Relaxed structures: P6/mmm YSi2(10-10) on P4/mbm Mo3B2(100)

5 cells of YSi2(10-10) on 4 of Mo3B2(100), with [2-42-3] along [01-2]; the film is strained by −1.9% and −4.8% in the plane and +3.8% along its normal. The learned potential PET-MAD placed the film on the substrate, for up to three pairs of terminations. DFT then relaxed up to 6 Å on each side of the interface, with the rest of the substrate held and the rest of the film rigid, and the same atoms of each slab alone.

The interface (32 B, 48 Mo, 40 Si and 20 Y atoms), relaxed in r2SCAN+rVV10:
140
Lattice="6.2842 6.0104 0 -6.2842 6.0104 0 0 0 40.32" pbc="T T F"
B 0.002 2.411 7.322
B -3.14 8.421 7.322
B 0.002 8.421 7.322
B 3.144 8.421 7.322
Mo -1.573 3.976 7.629
Mo 1.569 3.976 7.629
Mo -1.573 9.986 7.629
Mo 1.569 9.986 7.629
Mo -4.713 7.046 8.322
Mo -1.571 7.046 8.322
Mo 1.571 7.046 8.322
Mo 4.713 7.046 8.322
B -3.141 5.343 8.736
B 0.001 5.343 8.736
B 3.143 5.343 8.736
B 0.001 11.354 8.736
Mo -3.144 3.031 9.476
Mo -0.001 3.031 9.476
Mo 3.141 3.031 9.476
Mo -0.001 9.041 9.476
B 0 0.703 10.037
B -3.142 6.713 10.037
B 0 6.713 10.037
B 3.142 6.713 10.037
Mo -4.712 5.011 10.51
Mo -1.57 5.011 10.51
Mo 1.573 5.011 10.51
Mo 4.715 5.011 10.51
Mo -1.571 1.947 11.418
Mo 1.571 1.947 11.418
Mo -1.571 7.958 11.418
Mo 1.571 7.958 11.418
B -3.142 3.688 11.766
B 0 3.688 11.766
B 3.142 3.688 11.766
B 0 9.698 11.766
Mo 0 0 12.441
Mo -3.142 6.01 12.441
Mo 0 6.01 12.441
Mo 3.142 6.01 12.441
B 0.002 2.333 13.116
B -3.142 8.341 13.128
B -0.001 8.338 13.124
B 3.145 8.343 13.118
Mo -1.564 4.045 13.478
Mo 1.57 4.031 13.479
Mo -1.574 10.058 13.49
Mo 1.57 10.051 13.482
Mo 1.57 7.045 14.4
Mo -4.714 7.066 14.394
Mo -1.567 7.062 14.422
Mo 4.708 7.06 14.407
B -3.142 5.344 14.744
B 3.156 5.33 14.749
B -0.005 11.359 14.745
B 0.007 5.338 14.751
Mo -3.138 3.004 15.445
Mo -0.007 3.003 15.447
Mo -0.021 9.011 15.44
Mo -3.131 9.004 15.477
B -0.018 0.687 16.146
B 3.158 6.688 16.139
B -3.133 6.701 16.175
B -0.002 6.698 16.181
Mo -4.725 5.003 16.415
Mo -1.576 4.99 16.439
Mo 1.602 4.971 16.457
Mo 4.733 4.967 16.472
Mo 1.574 7.986 17.332
Mo -1.569 1.929 17.391
Mo 1.561 1.919 17.363
Mo -1.562 7.958 17.496
B -0.025 3.781 17.621
B 3.084 3.693 17.749
B -3.071 3.764 17.663
B -0.002 9.712 17.7
Mo 3.088 5.946 18.439
Mo -3.183 5.935 18.526
Mo 0.116 5.855 18.481
Mo 0.068 11.953 18.551
Si 1.66 9.928 18.985
Si -1.637 10.125 19.044
Si -0.045 2.736 19.383
Si 2.009 7.582 19.888
Si -1.418 6.747 20.072
Y -3.638 8.452 20.397
Si -4.798 5.731 20.594
Y -2.399 4.136 21.057
Y 4.748 6.587 21.099
Y -0.067 9.141 21.331
Y 1.029 5.47 21.465
Si 0.015 2.857 21.944
Si 2.419 7.935 22.324
Si 3.639 4.254 22.42
Si -1.669 6.697 22.44
Si -3.968 6.037 22.799
Si -1.864 2.491 23.463
Si 1.726 3.491 23.49
Si 0.426 7.302 23.54
Si -0.665 10.964 23.486
Y 3.034 6.093 24.722
Y 1.827 9.715 24.733
Y 0.52 1.267 24.819
Y -0.721 4.859 24.778
Y -2.005 8.504 24.799
Si -1.98 2.485 25.875
Si 1.79 3.687 25.875
Si -3.237 6.091 25.875
Si 0.533 7.293 25.875
Si -0.724 10.899 25.875
Si -0.094 3.079 27.134
Si 3.677 4.281 27.134
Si -5.121 5.483 27.134
Si -1.351 6.685 27.134
Si 2.42 7.887 27.134
Y -2.608 4.284 28.261
Y 1.163 5.486 28.261
Y 4.933 6.688 28.261
Y -3.864 7.891 28.261
Y -0.094 9.093 28.261
Si -0.095 3.082 29.477
Si 3.676 4.284 29.477
Si -5.122 5.487 29.477
Si -1.351 6.689 29.477
Si 2.419 7.891 29.477
Si -1.98 2.481 30.735
Si 1.79 3.683 30.735
Si -3.237 6.087 30.735
Si 0.533 7.289 30.735
Si -0.724 10.895 30.735
Y 0.535 1.275 31.92
Y -0.722 4.881 31.92
Y 3.049 6.083 31.92
Y -1.979 8.488 31.92
Y 1.792 9.69 31.92
Si -1.982 2.475 33.032
Si 1.789 3.678 33.032
Si -3.239 6.082 33.032
Si 0.532 7.284 33.032
Si -0.725 10.89 33.032

The strained slab of P6/mmm YSi2(10-10) alone (40 Si and 20 Y atoms), relaxed in r2SCAN+rVV10:
60
Lattice="6.2842 6.0104 0 -6.2842 6.0104 0 0 0 26.88" pbc="T T F"
Si -0.107 3.091 6.951
Si 3.664 4.294 6.951
Si -5.134 5.496 6.951
Si -1.364 6.698 6.951
Si 2.407 7.9 6.951
Y -2.62 4.294 8.071
Y 1.15 5.496 8.071
Y 4.921 6.698 8.071
Y -3.877 7.9 8.071
Y -0.107 9.102 8.071
Si -0.107 3.092 9.228
Si 3.664 4.294 9.228
Si -5.134 5.497 9.228
Si -1.364 6.699 9.228
Si 2.407 7.901 9.228
Si -1.992 2.49 10.476
Si 1.779 3.692 10.476
Si -3.249 6.096 10.476
Si 0.522 7.298 10.476
Si -0.735 10.904 10.476
Y 0.521 1.288 11.677
Y -0.736 4.895 11.677
Y 3.035 6.097 11.677
Y -1.992 8.501 11.677
Y 1.778 9.703 11.677
Si -1.994 2.493 12.809
Si 1.777 3.695 12.809
Si -3.25 6.099 12.809
Si 0.52 7.301 12.809
Si -0.737 10.907 12.809
Si -0.107 3.087 14.069
Si 3.663 4.289 14.069
Si -5.135 5.491 14.069
Si -1.364 6.693 14.069
Si 2.407 7.895 14.069
Y -2.621 4.292 15.195
Y 1.15 5.494 15.195
Y 4.92 6.696 15.195
Y -3.878 7.898 15.195
Y -0.107 9.101 15.195
Si -0.108 3.09 16.411
Si 3.663 4.292 16.411
Si -5.135 5.495 16.411
Si -1.365 6.697 16.411
Si 2.406 7.899 16.411
Si -1.994 2.489 17.669
Si 1.777 3.691 17.669
Si -3.25 6.095 17.669
Si 0.52 7.297 17.669
Si -0.737 10.903 17.669
Y 0.522 1.283 18.854
Y -0.735 4.889 18.854
Y 3.035 6.091 18.854
Y -1.992 8.496 18.854
Y 1.779 9.698 18.854
Si -1.995 2.483 19.966
Si 1.776 3.686 19.966
Si -3.252 6.09 19.966
Si 0.519 7.292 19.966
Si -0.738 10.898 19.966

The interface (32 B, 48 Mo, 40 Si and 20 Y atoms), relaxed in r2SCAN+rVV10:
140
Lattice="6.2842 6.0104 0 -6.2842 6.0104 0 0 0 38.4" pbc="T T F"
Mo -4.713 6.934 6.56
Mo -1.57 6.934 6.56
Mo 1.572 6.934 6.56
Mo 4.714 6.934 6.56
B -3.142 5.398 6.907
B 0 5.398 6.907
B 3.142 5.398 6.907
B 0 11.408 6.907
Mo -3.139 3.009 7.316
Mo 0.003 3.009 7.316
Mo 3.145 3.009 7.316
Mo 0.003 9.02 7.316
B 0.001 0.691 8.137
B -3.142 6.701 8.137
B 0.001 6.701 8.137
B 3.143 6.701 8.137
Mo -4.713 4.936 8.492
Mo -1.571 4.936 8.492
Mo 1.571 4.936 8.492
Mo 4.713 4.936 8.492
Mo -1.572 1.992 9.315
Mo 1.571 1.992 9.315
Mo -1.572 8.002 9.315
Mo 1.571 8.002 9.315
B -3.143 3.67 9.722
B -0.001 3.67 9.722
B 3.141 3.67 9.722
B -0.001 9.68 9.722
Mo -3.142 6.007 10.43
Mo 0 6.007 10.43
Mo 3.143 6.007 10.43
Mo 0 12.018 10.43
B 0 2.329 11.057
B -3.142 8.339 11.057
B 0 8.339 11.057
B 3.142 8.339 11.057
Mo -1.571 4.043 11.441
Mo 1.571 4.043 11.441
Mo -1.571 10.054 11.441
Mo 1.571 10.054 11.441
Mo -4.715 7.054 12.318
Mo -1.575 7.053 12.308
Mo 1.571 7.063 12.322
Mo 4.714 7.057 12.332
B -3.143 5.321 12.753
B 0 5.322 12.752
B 3.144 5.319 12.755
B -0.002 11.331 12.764
Mo -0.007 2.998 13.385
Mo -3.138 9.011 13.374
Mo 0.002 9.01 13.393
Mo 3.137 9.005 13.394
B -0.009 0.656 14.077
B -3.141 6.657 14.067
B 0.003 6.665 14.072
B 3.135 6.663 14.07
Mo -4.721 4.998 14.473
Mo -1.567 4.987 14.47
Mo 1.569 4.983 14.463
Mo 4.716 4.992 14.49
Mo 1.571 1.906 15.248
Mo -1.575 7.923 15.233
Mo -1.588 1.891 15.308
Mo 1.574 7.913 15.3
B -3.141 3.666 15.672
B 0.022 3.655 15.671
B 3.153 3.685 15.669
B -0.013 9.684 15.683
Mo 3.132 6.047 16.497
Mo -0.023 6.051 16.539
Mo -3.119 6.065 16.552
Mo -0.015 0.042 16.667
B -0.028 2.307 16.936
B -3.143 8.35 16.925
B 0.043 8.335 16.978
B 3.13 8.301 16.966
Mo 1.579 9.955 17.228
Mo -1.551 3.924 17.275
Mo 1.56 3.878 17.266
Mo -1.566 9.886 17.26
Si -4.699 7.42 18.042
Si -1.543 7.527 18.046
Si 4.425 5.917 18.645
Si 0.111 4.895 18.882
Si -3.19 3.435 19.016
Y 1.673 7.123 19.167
Y -0.654 2.292 19.924
Y 2.987 3.479 20.053
Y 0.429 10.671 20.079
Y -2.164 5.787 20.237
Si 4.139 6.006 21.014
Si -0.765 8.178 20.959
Si -4.587 7.053 21.143
Si 0.468 4.76 21.185
Si -3.297 3.251 21.281
Si -0.229 0.454 22.362
Si -1.386 3.995 22.406
Si 2.337 5.368 22.363
Si -2.664 7.695 22.378
Si 1.028 8.753 22.381
Y 1.081 2.832 23.64
Y -3.955 5.248 23.634
Y -0.198 6.445 23.64
Y -1.454 10.062 23.604
Y 3.601 7.633 23.671
Si -0.183 0.434 24.781
Si -1.44 4.04 24.781
Si 2.331 5.242 24.781
Si -2.697 7.646 24.781
Si 1.074 8.848 24.781
Si -3.324 3.432 26.041
Si 0.447 4.634 26.041
Si 4.217 5.837 26.041
Si -4.581 7.039 26.041
Si -0.81 8.241 26.041
Y -0.81 2.233 27.167
Y 2.96 3.436 27.167
Y -2.067 5.84 27.167
Y 1.703 7.042 27.167
Y 0.447 10.648 27.167
Si -3.325 3.436 28.383
Si 0.446 4.638 28.383
Si 4.217 5.84 28.383
Si -4.581 7.042 28.383
Si -0.811 8.244 28.383
Si -0.183 0.43 29.641
Si -1.44 4.036 29.641
Si 2.331 5.238 29.641
Si -2.697 7.642 29.641
Si 1.074 8.844 29.641
Y 1.076 2.831 30.826
Y -3.952 5.235 30.826
Y -0.181 6.437 30.826
Y 3.589 7.639 30.826
Y -1.438 10.043 30.826
Si -0.184 0.425 31.939
Si -1.441 4.031 31.939
Si 2.329 5.233 31.939
Si -2.698 7.637 31.939
Si 1.073 8.839 31.939

The interface (32 B, 48 Mo, 40 Si and 20 Y atoms), relaxed in r2SCAN+rVV10:
140
Lattice="6.2842 6.0104 0 -6.2842 6.0104 0 0 0 40.32" pbc="T T F"
Mo -0.004 0.13 7.431
Mo -3.146 6.141 7.431
Mo -0.004 6.141 7.431
Mo 3.138 6.141 7.431
B -0.004 2.267 8.124
B -3.146 8.277 8.124
B -0.004 8.277 8.124
B 3.139 8.277 8.124
Mo -1.569 4.006 8.451
Mo 1.573 4.006 8.451
Mo -1.569 10.017 8.451
Mo 1.573 10.017 8.451
Mo -4.714 6.992 9.281
Mo -1.572 6.992 9.281
Mo 1.57 6.992 9.281
Mo 4.712 6.992 9.281
B -3.144 5.27 9.624
B -0.001 5.27 9.624
B 3.141 5.27 9.624
B -0.001 11.28 9.624
Mo -0.002 2.999 10.352
Mo -3.144 9.009 10.352
Mo -0.002 9.009 10.352
Mo 3.14 9.009 10.352
B 0 0.673 11.046
B -3.142 6.684 11.046
B 0 6.684 11.046
B 3.142 6.684 11.046
Mo -4.714 4.98 11.387
Mo -1.571 4.98 11.387
Mo 1.571 4.98 11.387
Mo 4.713 4.98 11.387
Mo -1.571 1.969 12.315
Mo 1.571 1.969 12.315
Mo -1.571 7.979 12.315
Mo 1.571 7.979 12.315
B -3.142 3.682 12.671
B 0 3.682 12.671
B 3.142 3.682 12.671
B 0 9.692 12.671
Mo 0 0 13.348
Mo -3.142 6.01 13.348
Mo 0 6.01 13.348
Mo 3.142 6.01 13.348
B 0.004 2.34 14.013
B -3.137 8.345 14.03
B 0 8.35 14.017
B 3.143 8.359 14.03
Mo -1.571 4.045 14.409
Mo 1.583 4.057 14.395
Mo -1.572 10.058 14.375
Mo 1.57 10.07 14.389
Mo -4.7 7.043 15.286
Mo -1.567 7.043 15.299
Mo 4.71 7.042 15.269
Mo 1.578 7.064 15.296
B -3.138 5.335 15.701
B 0.011 5.334 15.698
B 3.142 5.329 15.696
B -0.008 11.349 15.684
Mo 0.016 2.988 16.332
Mo -0.019 8.998 16.338
Mo -3.132 3.015 16.391
Mo -3.117 8.985 16.377
B 0.002 0.643 17.007
B -3.121 6.664 17.013
B 0.018 6.675 17
B 3.136 6.659 16.997
Mo 1.605 4.947 17.405
Mo -4.727 4.959 17.37
Mo 4.712 4.993 17.374
Mo -1.542 4.999 17.457
Mo -1.59 1.938 18.124
Mo 1.591 1.881 18.2
Mo 1.583 7.923 18.228
Mo -1.552 7.931 18.264
B -0.081 3.568 18.529
B 0.036 9.631 18.516
B 3.138 3.645 18.674
B -3.178 3.814 18.744
Si -3.361 5.995 19.246
Si 0.098 6.137 19.169
Si -1.471 10.26 19.735
Si 1.363 3.695 19.841
Si 3.308 8.201 20.06
Y -1.492 4.515 20.907
Y -0.281 1.009 20.97
Y 0.908 9.373 21.051
Y 2.205 5.872 21.229
Y -2.915 8.174 21.199
Si 4.708 4.621 22.122
Si -4.096 5.701 22.1
Si -0.375 6.967 22.099
Si 0.936 3.4 22.225
Si 3.426 8.245 22.373
Si -2.225 6.311 23.418
Si 0.271 11.203 23.414
Si -0.927 2.753 23.458
Si 2.824 4.001 23.469
Si 1.423 7.603 23.463
Y 0.238 5.163 24.64
Y -1.035 8.782 24.647
Y 1.507 1.555 24.665
Y -3.549 3.98 24.699
Y 3.998 6.383 24.713
Si -1.047 2.767 25.846
Si 2.724 3.969 25.846
Si -2.304 6.373 25.846
Si 1.467 7.575 25.846
Si 0.21 11.181 25.846
Si 0.84 3.361 27.106
Si 4.61 4.563 27.106
Si -4.188 5.765 27.106
Si -0.417 6.967 27.106
Si 3.353 8.169 27.106
Y -0.417 0.96 28.233
Y -1.674 4.566 28.233
Y 2.096 5.768 28.233
Y -2.931 8.173 28.233
Y 0.84 9.375 28.233
Si 0.839 3.364 29.449
Si 4.61 4.566 29.449
Si -4.188 5.769 29.449
Si -0.418 6.971 29.449
Si 3.353 8.173 29.449
Si -1.047 2.763 30.707
Si 2.724 3.965 30.707
Si -2.304 6.369 30.707
Si 1.467 7.571 30.707
Si 0.21 11.177 30.707
Y 1.468 1.557 31.892
Y -3.559 3.961 31.892
Y 0.212 5.163 31.892
Y 3.982 6.366 31.892
Y -1.045 8.77 31.892
Si -1.048 2.757 33.004
Si 2.723 3.96 33.004
Si -2.305 6.364 33.004
Si 1.466 7.566 33.004
Si 0.209 11.172 33.004
